Relaxed structures from a DFT study of the gas-phase abstraction MoH2Cp2 + OH → MoHCp2 + H2O

They can include metastable forms and fragments. Learned potentials proposed many of the starting structures.

The reactants' complex (10 C, 13 H, 1 Mo and 1 O atoms, doublet), relaxed in ωB97X-D3(BJ):
25
pbc="F F F"
Mo -0.547 0.135 0.148
C -1.18 -2.059 0.413
H -2.212 -2.207 0.726
C -0.05 -1.938 1.265
H -0.086 -1.909 2.352
C 1.122 -1.855 0.465
H 2.14 -1.742 0.834
C 0.715 -1.832 -0.881
H 1.365 -1.74 -1.75
C -0.708 -1.95 -0.929
H -1.308 -2.064 -1.83
C 1.391 1.119 -1.197
H 1.944 0.561 -1.951
C 1.778 1.322 0.139
H 2.67 0.923 0.622
C 0.748 2.065 0.778
H 0.713 2.332 1.832
C -0.245 2.391 -0.181
H -1.127 3.007 -0.015
C 0.131 1.761 -1.407
H -0.379 1.863 -2.363
H -1.468 0.163 -1.203
H -2.172 0.466 -0.005
O -1.151 0.492 2.032
H -2.084 0.696 2.106
